Relaxed point defects in Zr7O11N2 (P1)

Each is one defect in a periodic cell, named by the atoms that it adds and removes. Nearby atoms may have rearranged, and its site needn't be the most stable one. Unless it was free, the lattice is the bulk crystal's, which may come from another functional.

Zr in place of one N atom (N7O44Zr29, charge +3), loosely relaxed in r2SCAN:
80
Lattice="5.6534 -1.7177 -7.5084 5.6559 -7.7041 0.0214 -10.5046 -7.7316 -0.0682" pbc="T T T"
Zr 3.32 -9.333 -7.364
Zr 3.008 -3.916 -7.172
O -0.533 -8.226 -7.106
O 4.45 -13.339 -7.048
O 7.607 -8.292 -7.046
Zr 0.359 -12.084 -6.854
O 6.843 -5.706 -6.939
O -3.397 -10.816 -6.746
O -3.221 -8.166 -6.747
O 4.774 -10.753 -6.64
O 4.833 -8.086 -6.604
O 4.347 -5.475 -6.367
O 2.045 -13.308 -6.312
O 2.203 -10.743 -6.285
Zr 0.593 -6.665 -6.237
O -0.228 -15.897 -6.066
O 2.177 -8.149 -6.068
Zr 8.564 -6.784 -6.122
O 4.687 -2.984 -6.008
Zr -1.724 -9.467 -5.816
Zr 6.343 -9.459 -5.686
Zr 3.64 -12.156 -5.405
O -0.162 -10.786 -5.362
Zr 6.006 -4.51 -5.404
O 2.21 -3.13 -5.404
Zr -4.325 -7.198 -5.16
O -0.22 -13.421 -5.143
Zr 3.73 -7.049 -4.905
O 2.092 -5.838 -4.945
O -0.362 -5.544 -4.688
O -2.794 -13.369 -4.635
O -0.16 -8.267 -4.564
Zr 1.466 -9.594 -4.547
O -2.421 -10.913 -4.373
O 7.959 -8.261 -4.422
Zr 3.912 -1.903 -4.346
O 5.613 -10.742 -4.163
O -2.769 -8.36 -4.221
O 5.377 -8.266 -4.164
O 5.177 -5.79 -3.884
O -2.85 -5.725 -3.852
O 3.021 -10.882 -3.806
O -4.988 -11.055 -3.71
Zr -1.117 -12.391 -3.529
Zr 1.281 -4.533 -3.548
N 2.777 -8.317 -3.412
Zr -1.096 -6.965 -3.25
N -5.27 -8.409 -3.236
Zr 6.783 -6.979 -3.117
Zr -3.371 -10.002 -2.887
O 0.581 -10.665 -2.802
Zr 4.459 -9.55 -2.754
O 3.045 -2.95 -2.746
Zr -3.683 -7.206 -2.436
O 2.937 -5.549 -2.409
O -5.149 -5.613 -2.334
N -2.089 -13.783 -2.183
Zr -5.938 -12.171 -2.176
Zr 2.15 -11.979 -2.188
N 0.388 -6.158 -2.116
O -1.849 -11.19 -1.925
O 0.627 -3.51 -1.8
O -1.989 -8.564 -1.741
O 1.004 -0.825 -1.727
Zr 2.207 -7.284 -1.587
Zr -6.256 -7.329 -1.49
O -4.659 -13.667 -1.378
O -1.842 -3.349 -1.375
O -2.274 -5.912 -1.298
O -4.283 -10.964 -1.204
N 3.956 -8.44 -0.941
Zr -0.208 -10.235 -0.841
Zr 2.156 -2.576 -0.8
Zr -2.86 -12.525 -0.631
Zr -0.46 -4.847 -0.633
O 1.267 -8.832 -0.536
O -6.696 -8.971 -0.331
N -6.739 -11.63 -0.232
N -4.256 -3.731 -0.232
Zr -0.007 -0.025 -0.01

Zr in place of one N atom (N7O44Zr29, charge +5), loosely relaxed in r2SCAN:
80
Lattice="5.6534 -1.7177 -7.5084 5.6559 -7.7041 0.0214 -10.5046 -7.7316 -0.0682" pbc="T T T"
Zr -4.788 -9.358 -7.497
Zr 3.748 -9.345 -7.358
O -0.181 -8.366 -7.337
O -2.798 -8.34 -7.206
Zr 3.054 -3.891 -7.235
O 4.463 -13.481 -7.053
O 7.762 -8.414 -7.043
O 6.83 -5.748 -7.007
Zr 0.352 -12.191 -6.825
O -3.431 -10.836 -6.752
O 2.136 -10.648 -6.663
O 4.887 -10.89 -6.646
O 5.024 -8.008 -6.475
O 4.31 -5.465 -6.416
O 2.014 -13.373 -6.217
O 2.27 -8.2 -6.177
Zr 0.589 -6.697 -6.219
Zr 8.566 -6.792 -6.123
O 4.645 -2.955 -6.083
Zr -1.736 -9.506 -5.867
O 0.023 -15.878 -5.816
Zr 3.636 -12.261 -5.469
Zr 6.471 -9.401 -5.486
Zr 5.981 -4.509 -5.456
O 2.272 -3.123 -5.373
O -0.132 -10.838 -5.314
O -0.35 -13.399 -5.085
O 2.045 -5.876 -4.953
Zr 3.718 -7.034 -4.878
O -2.926 -13.377 -4.724
Zr 1.469 -9.606 -4.694
O -0.43 -5.607 -4.656
O -0.231 -8.288 -4.623
O -2.462 -10.835 -4.382
O -2.892 -8.355 -4.426
O 7.986 -8.243 -4.418
Zr -4.521 -7.014 -4.375
Zr 3.928 -1.958 -4.378
O 5.574 -10.769 -4.193
O 2.905 -10.968 -3.963
O 5.397 -8.261 -4.003
O 5.078 -5.736 -3.894
O -4.996 -11.015 -3.789
O -2.808 -5.796 -3.809
Zr -1.125 -12.143 -3.566
N 2.713 -8.356 -3.479
Zr 1.167 -4.639 -3.526
Zr -1.272 -7.063 -3.229
Zr 6.734 -6.86 -3.125
Zr -3.464 -9.836 -2.895
N -5.238 -8.429 -2.892
O 0.538 -10.855 -2.807
Zr 4.329 -9.632 -2.844
O 3.1 -2.915 -2.714
O -5.073 -5.896 -2.497
O 2.841 -5.533 -2.43
N -2.17 -13.485 -2.321
Zr -5.975 -12.142 -2.215
Zr -3.533 -4.454 -2.238
N 0.25 -6.227 -2.098
O -1.898 -10.992 -1.871
O -2.23 -8.419 -1.785
O -8.879 -8.335 -1.772
O 0.593 -3.448 -1.836
Zr -6.844 -7.389 -1.59
Zr 2.249 -7.306 -1.589
O -1.909 -3.396 -1.453
O -4.715 -13.66 -1.367
O -4.374 -10.929 -1.233
O -2.424 -5.978 -1.191
N 4.118 -8.437 -1.051
Zr -4.239 -7.419 -0.943
Zr -0.126 -10.372 -0.84
Zr 2.186 -2.576 -0.819
O 1.362 -8.953 -0.696
Zr -2.921 -12.444 -0.642
Zr -0.461 -4.775 -0.632
N -6.757 -11.681 -0.235
O -6.629 -9.008 -0.244
N -4.244 -3.859 -0.246

Zr in place of one N atom (N7O44Zr29, charge +7), loosely relaxed in r2SCAN:
80
Lattice="5.6534 -1.7177 -7.5084 5.6559 -7.7041 0.0214 -10.5046 -7.7316 -0.0682" pbc="T T T"
Zr 3.38 -9.262 -7.266
O -0.422 -8.332 -7.295
Zr 3.093 -3.931 -7.189
O 4.506 -13.317 -7.02
O 7.668 -8.34 -7.047
O 6.848 -5.733 -7.012
Zr 0.386 -12.131 -6.848
O -3.425 -10.838 -6.773
O 4.829 -10.671 -6.783
O -3.092 -8.133 -6.743
O 4.858 -8.027 -6.468
O 4.373 -5.482 -6.371
O 2.099 -13.268 -6.323
Zr 0.587 -6.723 -6.288
Zr -1.899 -14.508 -6.205
O 2.278 -10.696 -6.212
O -0.11 -15.907 -6.051
O 2.174 -8.151 -6.04
O 4.648 -2.965 -6.021
Zr -1.67 -9.6 -5.913
Zr 6.394 -9.322 -5.643
Zr 3.84 -11.971 -5.409
Zr 6.007 -4.5 -5.444
Zr 1.447 -14.84 -5.269
O -0.131 -10.873 -5.301
O 2.199 -3.118 -5.328
O -0.184 -13.451 -5.153
O 2.068 -5.82 -4.993
Zr 3.702 -6.995 -4.809
O -2.795 -13.334 -4.711
O -0.25 -8.329 -4.645
O -0.358 -5.601 -4.633
Zr 1.462 -9.627 -4.537
O 7.976 -8.226 -4.471
O -2.436 -10.843 -4.391
O 5.434 -10.817 -4.364
Zr 3.896 -1.914 -4.372
O -2.885 -8.284 -4.029
O 5.446 -8.307 -4.003
O 5.179 -5.761 -3.895
O 2.965 -10.962 -3.767
O -2.952 -5.843 -3.785
O -5.024 -11.019 -3.737
Zr 1.431 -4.347 -3.712
Zr -1.071 -12.253 -3.591
N 2.747 -8.354 -3.417
Zr -1.041 -6.964 -3.359
Zr 6.813 -6.89 -3.157
N -5.421 -8.345 -3.064
Zr -3.451 -10.039 -2.853
O 0.578 -10.702 -2.794
Zr 4.373 -9.632 -2.808
O 3.028 -2.993 -2.796
O 2.868 -5.571 -2.502
Zr -3.874 -7.141 -2.421
N -2.127 -13.553 -2.27
O -5.198 -5.636 -2.26
Zr -5.941 -12.231 -2.191
Zr -3.529 -4.284 -2.16
O -1.811 -11.008 -1.92
N 0.209 -6.466 -1.898
O 0.617 -3.51 -1.925
O -8.781 -8.298 -1.709
Zr -6.722 -7.43 -1.559
Zr 2.206 -7.307 -1.59
O -4.667 -13.712 -1.383
O -2.85 -8.582 -1.413
O -1.833 -3.423 -1.365
O -4.314 -11.039 -1.223
O -2.462 -6.004 -1.227
N 4.122 -8.497 -1.026
Zr -0.098 -10.267 -0.818
Zr 2.178 -2.614 -0.829
Zr -2.794 -12.412 -0.648
O 1.439 -8.936 -0.569
Zr -0.414 -4.84 -0.617
N -6.727 -11.651 -0.261
O -6.689 -9.024 -0.19
N -4.221 -3.776 -0.209
Zr -10.468 -7.723 -0.084

Zr in place of one N atom (N7O44Zr29, charge -1), loosely relaxed in r2SCAN:
80
Lattice="5.6534 -1.7177 -7.5084 5.6559 -7.7041 0.0214 -10.5046 -7.7316 -0.0682" pbc="T T T"
Zr 3.123 -9.442 -7.478
Zr 0.55 -11.761 -7.265
O -0.541 -8.28 -7.19
O 6.913 -5.625 -7.009
O 7.505 -8.137 -6.933
Zr 2.849 -4.291 -6.916
O 4.701 -10.72 -6.83
O -3.342 -10.778 -6.687
O -3.27 -8.184 -6.675
O 4.181 -13.513 -6.639
O 4.795 -8.12 -6.641
O 1.612 -13.397 -6.522
Zr 0.436 -6.658 -6.43
O 4.531 -5.495 -6.32
Zr -1.831 -14.362 -6.159
O -0.248 -15.851 -6.12
O 2.319 -10.903 -6.072
O 4.65 -2.98 -6.087
O 2.153 -8.175 -5.945
Zr 6.306 -9.47 -5.796
Zr -1.772 -9.395 -5.708
O -0.235 -10.788 -5.635
Zr 6.075 -4.418 -5.383
Zr 3.938 -12.016 -5.252
O 2.217 -5.607 -5.33
O 2.214 -3.057 -5.245
Zr 1.314 -14.764 -5.022
Zr 3.967 -7.066 -4.974
O -0.34 -13.546 -4.854
O -2.794 -13.229 -4.648
O -0.188 -5.695 -4.561
Zr 1.375 -9.842 -4.508
O -0.284 -8.357 -4.544
Zr 3.898 -1.881 -4.455
O 5.454 -10.865 -4.388
O 7.976 -8.194 -4.4
O -2.788 -8.203 -4.207
O -2.384 -10.695 -4.108
O 5.359 -8.353 -4.124
O -2.836 -5.648 -3.996
Zr 1.408 -7.122 -3.854
O 5.313 -5.796 -3.884
O -5.072 -10.99 -3.777
O 3.033 -10.804 -3.577
Zr 1.386 -4.397 -3.568
N -5.312 -8.37 -3.457
Zr -1.19 -12.324 -3.406
Zr -1.326 -6.965 -3.11
Zr 6.872 -6.987 -3.084
O 0.495 -10.937 -3.007
Zr -3.655 -9.543 -2.773
O 3.019 -3.023 -2.773
O 2.976 -5.743 -2.734
Zr 4.549 -9.626 -2.59
O -5.078 -5.682 -2.349
Zr -3.493 -4.466 -2.197
Zr 4.554 -4.505 -2.167
N -2.066 -13.852 -2.149
N 0.453 -6.105 -2.086
O 0.541 -3.362 -1.918
O -1.665 -8.579 -1.826
O 0.958 -0.843 -1.713
O -1.604 -11.272 -1.603
Zr -5.938 -7.362 -1.647
O -4.209 -11.14 -1.47
O -4.708 -13.736 -1.368
Zr 2.255 -7.341 -1.274
O -2.284 -6.023 -1.348
Zr -0.066 -9.871 -1.214
O -1.861 -3.469 -1.201
N -4.189 -8.476 -0.951
N 3.971 -8.449 -1.039
Zr 2.182 -2.542 -0.836
O -6.807 -8.956 -0.668
Zr -0.356 -4.894 -0.656
Zr -2.846 -12.532 -0.551
N -4.373 -3.685 -0.39
N -6.685 -11.599 -0.308
O 1.363 -8.81 -0.068
Zr 5.648 -7.693 0.017

Zr in place of one N atom (N7O44Zr29, charge -3), loosely relaxed in r2SCAN:
80
Lattice="5.6534 -1.7177 -7.5084 5.6559 -7.7041 0.0214 -10.5046 -7.7316 -0.0682" pbc="T T T"
Zr -4.766 -9.568 -7.558
Zr 3.043 -9.504 -7.466
Zr 0.535 -11.761 -7.216
Zr 3.013 -3.855 -7.207
O 7.547 -8.332 -7.146
O -0.498 -8.223 -7.146
O 4.376 -13.295 -6.883
O 6.892 -5.771 -6.937
O 4.821 -10.653 -6.799
O -3.233 -8.183 -6.729
O 1.7 -13.389 -6.529
O -3.25 -10.776 -6.499
O 4.829 -7.984 -6.535
Zr 0.597 -6.743 -6.26
O 4.201 -5.457 -6.319
O -0.244 -15.847 -6.17
Zr -1.859 -14.408 -6.213
O 2.125 -8.237 -6.083
O 2.3 -10.875 -6.011
O 4.609 -2.906 -6.011
Zr -1.703 -9.45 -5.765
Zr 6.39 -9.314 -5.586
O -0.155 -10.816 -5.514
Zr 5.936 -4.468 -5.507
O 2.167 -3.055 -5.463
Zr 3.904 -11.99 -5.152
Zr 1.293 -14.815 -5.085
Zr 3.745 -7.103 -4.967
O -0.374 -13.568 -4.919
O 2.079 -5.925 -4.907
O -0.337 -5.791 -4.683
O -2.878 -13.212 -4.622
O -0.189 -8.351 -4.499
O 7.948 -8.154 -4.497
Zr 1.416 -9.666 -4.447
Zr 3.886 -1.846 -4.388
O 5.466 -10.853 -4.328
O -2.777 -8.227 -4.28
O -2.248 -10.638 -4.084
O 5.417 -8.266 -4.041
O -3.016 -5.697 -4.04
O 5.085 -5.747 -3.894
O -4.96 -10.949 -3.81
O 2.994 -10.848 -3.621
Zr -1.156 -12.305 -3.494
N -5.297 -8.322 -3.469
N 2.853 -8.345 -3.469
Zr 1.063 -4.74 -3.495
Zr -1.358 -6.925 -3.262
Zr 6.8 -6.872 -3.076
O 0.556 -10.84 -2.87
Zr -3.588 -9.563 -2.801
Zr 4.517 -9.604 -2.677
O 3.171 -2.778 -2.702
O 2.791 -5.4 -2.378
Zr -5.948 -12.08 -2.259
O -5.116 -5.638 -2.289
N -2.043 -13.878 -2.173
Zr -3.432 -4.526 -2.231
O 0.666 -3.429 -1.952
O -1.776 -11.313 -1.759
O -1.566 -8.637 -1.837
Zr 2.499 -7.281 -1.71
O 1.085 -0.796 -1.721
Zr -5.958 -7.356 -1.63
O -4.684 -13.689 -1.428
O -4.247 -11.108 -1.439
O -2.134 -6.105 -1.293
O -1.984 -3.295 -1.329
N -4.22 -8.53 -0.981
N 4.041 -8.404 -0.982
O 1.401 -8.95 -0.856
Zr -0.228 -10.363 -0.842
Zr -0.079 -7.36 -0.788
Zr 2.103 -2.488 -0.754
Zr -2.89 -12.569 -0.592
Zr -0.489 -4.507 -0.597
O -6.85 -8.836 -0.449
N -6.681 -11.524 -0.253
N -4.251 -3.819 -0.21

Zr in place of one N atom (N7O44Zr29, charge +2, atomic moments summing to 0.6 μB), loosely relaxed in r2SCAN:
80
Lattice="5.6534 -1.7177 -7.5084 5.6559 -7.7041 0.0214 -10.5046 -7.7316 -0.0682" pbc="T T T"
Zr 3.32 -9.363 -7.372
Zr 3.003 -3.917 -7.18
O 7.599 -8.289 -7.053
O -0.548 -8.223 -7.11
O 4.447 -13.347 -7.04
Zr 0.359 -12.069 -6.872
O 6.84 -5.705 -6.933
O -3.399 -10.82 -6.745
O -3.242 -8.174 -6.727
O 4.788 -10.768 -6.627
O 4.834 -8.091 -6.605
O 4.346 -5.476 -6.363
O 2.028 -13.307 -6.317
O 2.226 -10.758 -6.252
Zr 0.594 -6.67 -6.242
O -0.249 -15.89 -6.103
O 2.18 -8.157 -6.075
Zr 8.562 -6.777 -6.126
O 4.682 -2.982 -6.017
Zr -1.741 -9.443 -5.771
Zr 6.341 -9.454 -5.677
Zr 3.628 -12.182 -5.405
O -0.157 -10.757 -5.394
Zr 6.002 -4.5 -5.399
O 2.192 -3.145 -5.417
O -0.24 -13.397 -5.144
Zr -4.356 -7.194 -5.111
Zr 3.729 -7.06 -4.916
O 2.097 -5.847 -4.943
O -0.344 -5.53 -4.693
O -2.801 -13.36 -4.63
O -0.148 -8.261 -4.568
Zr 1.471 -9.608 -4.544
O -2.413 -10.88 -4.354
Zr -6.58 -9.605 -4.417
O 7.934 -8.262 -4.435
O -2.76 -8.346 -4.205
O 5.366 -8.264 -4.16
O 5.628 -10.725 -4.144
O 5.174 -5.795 -3.885
O -2.831 -5.737 -3.866
O 3.027 -10.895 -3.791
O -5.001 -11.061 -3.721
Zr 1.293 -4.522 -3.553
Zr -1.144 -12.384 -3.518
N 2.774 -8.322 -3.414
N -5.31 -8.363 -3.324
Zr -1.072 -6.968 -3.246
Zr 6.781 -6.978 -3.114
O 0.577 -10.673 -2.812
Zr -3.417 -9.975 -2.824
O 3.035 -2.953 -2.754
Zr 4.453 -9.552 -2.748
Zr -3.635 -7.218 -2.417
O -5.15 -5.619 -2.355
O 2.944 -5.554 -2.416
N -2.089 -13.798 -2.175
Zr -5.94 -12.172 -2.186
Zr -3.511 -4.297 -2.206
N 0.406 -6.141 -2.12
O -1.854 -11.195 -1.895
O 0.628 -3.513 -1.797
O -1.819 -8.539 -1.743
O 0.991 -0.829 -1.73
Zr 2.209 -7.283 -1.589
Zr -6.224 -7.353 -1.491
O -4.666 -13.675 -1.38
O -1.84 -3.348 -1.368
O -2.257 -5.903 -1.291
O -4.3 -10.99 -1.198
N 3.953 -8.436 -0.944
Zr -0.224 -10.225 -0.847
Zr 2.153 -2.576 -0.8
Zr -2.863 -12.547 -0.623
O 1.273 -8.839 -0.555
Zr -0.456 -4.851 -0.633
O -6.706 -8.987 -0.371
N -6.745 -11.632 -0.237
N -4.259 -3.738 -0.235
Zr -0.009 -0.022 -0.001

Zr in place of one N atom (N7O44Zr29, charge +4, atomic moments summing to 0.8 μB), loosely relaxed in r2SCAN:
80
Lattice="5.6534 -1.7177 -7.5084 5.6559 -7.7041 0.0214 -10.5046 -7.7316 -0.0682" pbc="T T T"
Zr 3.302 -9.324 -7.374
Zr 3.015 -3.913 -7.166
O -0.535 -8.228 -7.091
O 4.46 -13.334 -7.044
O 7.615 -8.294 -7.043
Zr 0.36 -12.077 -6.856
O 6.84 -5.705 -6.944
O -3.215 -8.163 -6.763
O -3.402 -10.813 -6.737
O 4.762 -10.739 -6.668
O 4.821 -8.088 -6.608
O 4.35 -5.477 -6.368
O 2.057 -13.293 -6.316
O 2.205 -10.739 -6.279
Zr 0.604 -6.665 -6.242
O 2.173 -8.15 -6.065
Zr 8.569 -6.783 -6.122
O -0.206 -15.898 -6.046
O 4.676 -2.982 -6.004
Zr -1.737 -9.492 -5.82
Zr 6.341 -9.448 -5.698
Zr 3.669 -12.124 -5.409
O -0.167 -10.785 -5.36
Zr 6.005 -4.507 -5.399
O 2.207 -3.136 -5.379
Zr 1.354 -14.883 -5.186
O -0.209 -13.419 -5.142
Zr 3.732 -7.048 -4.903
O 2.093 -5.838 -4.946
O -0.353 -5.55 -4.684
O -2.793 -13.376 -4.637
Zr 1.47 -9.6 -4.543
O -0.16 -8.272 -4.547
O -2.43 -10.929 -4.368
O 7.964 -8.263 -4.425
Zr 3.898 -1.91 -4.342
O 5.584 -10.753 -4.195
O -2.796 -8.377 -4.237
O 5.384 -8.267 -4.166
O 5.178 -5.784 -3.882
O -2.829 -5.735 -3.853
O 3.018 -10.887 -3.8
O -4.992 -11.039 -3.71
Zr 1.307 -4.496 -3.575
Zr -1.117 -12.394 -3.536
N 2.781 -8.322 -3.413
Zr -1.04 -6.954 -3.269
N -5.28 -8.404 -3.171
Zr 6.78 -6.981 -3.119
Zr -3.366 -10.02 -2.876
O 0.586 -10.678 -2.801
Zr 4.461 -9.551 -2.759
O 3.036 -2.956 -2.75
Zr -3.7 -7.197 -2.478
O 2.928 -5.546 -2.41
O -5.138 -5.633 -2.32
N -2.084 -13.781 -2.184
Zr -5.938 -12.177 -2.173
Zr 2.159 -11.972 -2.181
N 0.374 -6.183 -2.099
O -1.837 -11.186 -1.926
O -2.064 -8.552 -1.756
O 0.624 -3.52 -1.818
O 1.013 -0.827 -1.724
Zr 2.221 -7.289 -1.587
Zr -6.294 -7.326 -1.454
O -4.656 -13.67 -1.382
O -1.839 -3.349 -1.369
O -2.304 -5.919 -1.299
O -4.278 -10.972 -1.204
N 3.96 -8.443 -0.944
Zr -0.19 -10.244 -0.838
Zr 2.144 -2.581 -0.801
Zr -2.852 -12.516 -0.63
Zr -0.46 -4.836 -0.624
O 1.276 -8.835 -0.523
O -6.722 -8.964 -0.315
N -6.736 -11.624 -0.231
N -4.248 -3.732 -0.231
Zr -0.007 -0.025 -0.014

Zr in place of one N atom (N7O44Zr29, charge +6, atomic moments summing to 0.8 μB), loosely relaxed in r2SCAN:
80
Lattice="5.6534 -1.7177 -7.5084 5.6559 -7.7041 0.0214 -10.5046 -7.7316 -0.0682" pbc="T T T"
Zr -4.802 -9.376 -7.502
Zr 3.614 -9.375 -7.311
O -2.703 -8.417 -7.246
Zr 3.077 -3.878 -7.22
O 4.466 -13.495 -7.037
O 7.761 -8.444 -7.009
O 6.803 -5.819 -6.95
Zr 0.334 -12.205 -6.823
O -3.501 -10.885 -6.736
O 4.892 -10.867 -6.667
O 4.968 -8.068 -6.514
O 2.237 -10.78 -6.426
O 4.314 -5.485 -6.402
O 1.992 -13.472 -6.219
Zr 0.599 -6.737 -6.241
O 2.259 -8.218 -6.123
Zr 8.546 -6.813 -6.089
O 4.61 -2.954 -6.072
O 0.023 -15.89 -5.808
Zr -1.749 -9.585 -5.807
Zr 3.607 -12.263 -5.488
Zr 6.437 -9.424 -5.526
Zr 5.945 -4.505 -5.43
O -0.119 -10.868 -5.269
O 2.272 -3.15 -5.283
O -0.389 -13.403 -5.141
O 2.041 -5.886 -5.007
Zr 3.708 -7.037 -4.897
O -2.928 -13.339 -4.677
O -0.255 -8.287 -4.74
O -0.389 -5.605 -4.671
Zr 1.479 -9.63 -4.637
Zr -4.486 -6.959 -4.519
O -2.922 -8.371 -4.429
O 7.987 -8.227 -4.381
Zr 3.889 -1.949 -4.382
O -2.472 -10.844 -4.34
O 5.597 -10.731 -4.172
O 5.406 -8.222 -4.055
O 2.996 -10.923 -3.912
O 5.056 -5.713 -3.866
O -5.018 -10.964 -3.774
O -2.743 -5.781 -3.832
Zr -1.106 -12.183 -3.554
Zr 1.169 -4.626 -3.592
N 2.727 -8.33 -3.446
Zr -1.223 -7.063 -3.283
Zr 6.7 -6.826 -3.144
Zr -3.468 -9.833 -2.858
O 0.584 -10.69 -2.806
Zr 4.378 -9.561 -2.819
N -5.24 -8.296 -2.813
O 0.688 -13.363 -2.743
O 3.178 -2.751 -2.589
O 2.821 -5.471 -2.445
N -2.079 -13.598 -2.292
Zr 2.205 -11.996 -2.273
Zr -5.978 -12.119 -2.196
N 0.261 -6.306 -2.102
O -1.871 -11.017 -1.873
O -2.366 -8.36 -1.779
O 0.619 -3.554 -1.839
O -9.03 -8.385 -1.743
Zr 2.228 -7.276 -1.591
Zr -7.079 -7.655 -1.543
O -4.661 -13.626 -1.371
Zr -4.246 -7.06 -1.358
O -1.847 -3.321 -1.405
O -4.353 -10.916 -1.202
O -2.372 -5.903 -1.21
N 4.129 -8.389 -1.035
Zr -0.099 -10.363 -0.825
Zr -2.874 -12.492 -0.659
Zr 2.126 -2.702 -0.744
O 1.414 -8.965 -0.639
Zr -0.486 -4.84 -0.638
N -4.25 -3.908 -0.297
N -6.762 -11.739 -0.224
O -6.774 -9.103 -0.093
O -5.712 -6.748 -0.065

Zr in place of one N atom (N7O44Zr29, charge -2, atomic moments summing to 0.7 μB), loosely relaxed in r2SCAN:
80
Lattice="5.6534 -1.7177 -7.5084 5.6559 -7.7041 0.0214 -10.5046 -7.7316 -0.0682" pbc="T T T"
Zr 3.124 -9.478 -7.483
Zr 0.544 -11.763 -7.284
O -0.554 -8.312 -7.211
O 6.904 -5.66 -7.026
O 4.73 -10.781 -6.836
O 7.536 -8.2 -6.817
Zr 2.776 -4.372 -6.828
O -3.347 -10.796 -6.652
O -3.264 -8.191 -6.674
O 4.787 -8.173 -6.668
O 4.146 -13.572 -6.581
O 1.575 -13.412 -6.55
Zr 0.411 -6.714 -6.409
O 4.506 -5.564 -6.356
O 4.581 -3.025 -6.188
O -0.238 -15.87 -6.124
Zr -1.842 -14.358 -6.129
O 2.334 -10.925 -6.089
O 2.139 -8.187 -5.966
Zr 6.236 -9.554 -5.848
Zr -1.764 -9.386 -5.691
O -0.227 -10.789 -5.646
Zr 6.025 -4.458 -5.433
O 2.23 -5.64 -5.28
Zr 3.929 -12.049 -5.197
O 2.183 -3.056 -5.197
Zr 1.321 -14.767 -5.024
Zr 3.99 -7.136 -5
O -0.351 -13.55 -4.845
O -2.817 -13.185 -4.648
O -0.26 -8.339 -4.568
O -0.169 -5.712 -4.556
Zr 1.384 -9.842 -4.532
Zr 3.899 -1.874 -4.494
O 5.427 -10.859 -4.386
O 8.118 -8.106 -4.3
O 5.449 -8.354 -4.159
O -2.765 -8.18 -4.204
O -2.321 -10.655 -4.067
O -2.929 -5.657 -4.028
O 5.273 -5.813 -3.898
O -5.064 -10.991 -3.839
Zr 1.424 -7.133 -3.826
O 3.002 -10.803 -3.588
N -5.286 -8.384 -3.473
Zr 1.356 -4.403 -3.527
Zr -1.174 -12.316 -3.394
Zr 6.882 -6.976 -3.074
Zr -1.334 -6.885 -3.082
O 0.499 -10.927 -3.007
Zr -3.636 -9.531 -2.783
O 3.026 -3.025 -2.763
O 2.958 -5.715 -2.69
Zr 4.499 -9.592 -2.636
O -5.075 -5.682 -2.351
Zr -3.466 -4.465 -2.189
Zr 4.559 -4.495 -2.184
N -2.05 -13.819 -2.149
N 0.492 -6.148 -2.041
O 0.508 -3.318 -1.922
O -1.639 -8.55 -1.812
Zr -5.948 -7.365 -1.679
O 1.069 -0.808 -1.683
O -1.595 -11.251 -1.57
O -4.214 -11.12 -1.498
O -4.657 -13.693 -1.373
O -2.339 -6.011 -1.278
Zr -0.042 -9.874 -1.233
N 4.07 -8.226 -1.221
Zr 2.274 -7.268 -1.212
O -1.942 -3.302 -1.155
N -4.19 -8.469 -0.966
Zr 2.183 -2.552 -0.83
O -6.794 -8.975 -0.68
Zr -0.452 -4.854 -0.747
Zr -2.848 -12.525 -0.55
N -4.425 -3.73 -0.358
N -6.683 -11.616 -0.308
Zr -4.838 -15.416 -0.07
O 1.426 -8.842 -0.092

Zr in place of one N atom (N7O44Zr29, charge -4, atomic moments summing to 0.7 μB), loosely relaxed in r2SCAN:
80
Lattice="5.6534 -1.7177 -7.5084 5.6559 -7.7041 0.0214 -10.5046 -7.7316 -0.0682" pbc="T T T"
Zr 3.045 -9.502 -7.466
Zr 5.735 -1.838 -7.499
Zr 0.535 -11.761 -7.218
O -0.505 -8.214 -7.155
Zr 3.02 -3.852 -7.206
O 7.557 -8.335 -7.119
O 4.368 -13.29 -6.898
O 6.893 -5.776 -6.94
O 4.821 -10.657 -6.793
O -3.23 -8.183 -6.734
O 1.697 -13.393 -6.536
O -3.244 -10.777 -6.497
O 4.826 -7.986 -6.535
Zr 0.599 -6.736 -6.26
O 4.202 -5.454 -6.314
O -0.237 -15.844 -6.172
Zr -1.857 -14.411 -6.212
O 2.118 -8.238 -6.089
O 2.294 -10.881 -6.017
O 4.613 -2.901 -6.01
Zr -1.698 -9.443 -5.765
Zr 6.39 -9.33 -5.583
O -0.163 -10.834 -5.512
Zr 5.937 -4.467 -5.513
O 2.179 -3.05 -5.46
Zr 3.897 -11.996 -5.154
Zr 1.308 -14.818 -5.086
Zr 3.741 -7.103 -4.967
O -0.37 -13.576 -4.916
O 2.075 -5.93 -4.91
O -0.357 -5.786 -4.71
O -2.875 -13.213 -4.626
Zr 1.411 -9.659 -4.453
O -0.192 -8.364 -4.517
O 7.957 -8.152 -4.486
Zr 3.889 -1.845 -4.385
O 5.46 -10.868 -4.32
O -2.77 -8.234 -4.285
O -2.246 -10.638 -4.084
O 5.428 -8.263 -4.041
O -3.025 -5.695 -4.044
O 5.085 -5.746 -3.892
O -4.956 -10.945 -3.811
O 2.982 -10.854 -3.627
Zr -1.147 -12.301 -3.498
N -5.289 -8.315 -3.471
N 2.851 -8.348 -3.483
Zr 1.035 -4.799 -3.454
Zr -1.33 -6.917 -3.224
Zr 6.801 -6.872 -3.078
O 0.553 -10.828 -2.867
Zr -3.575 -9.546 -2.799
Zr 4.489 -9.596 -2.702
O 3.19 -2.763 -2.688
O 2.803 -5.4 -2.375
Zr -5.945 -12.078 -2.26
O -5.128 -5.629 -2.295
N -2.043 -13.88 -2.176
Zr -3.423 -4.535 -2.23
O 0.664 -3.424 -1.954
O -1.773 -11.32 -1.767
O -1.575 -8.642 -1.828
Zr 2.474 -7.275 -1.704
O 1.1 -0.789 -1.716
Zr -5.952 -7.353 -1.629
O -4.683 -13.691 -1.429
O -4.239 -11.109 -1.444
O -2.178 -6.089 -1.263
O -1.986 -3.284 -1.332
N -4.229 -8.531 -0.978
N 4.045 -8.406 -0.994
Zr -0.224 -10.36 -0.848
O 1.409 -8.95 -0.841
Zr -0.075 -7.363 -0.783
Zr 2.097 -2.488 -0.755
Zr -2.884 -12.569 -0.598
Zr -0.492 -4.504 -0.608
O -6.85 -8.832 -0.448
N -6.677 -11.523 -0.25
N -4.247 -3.812 -0.204
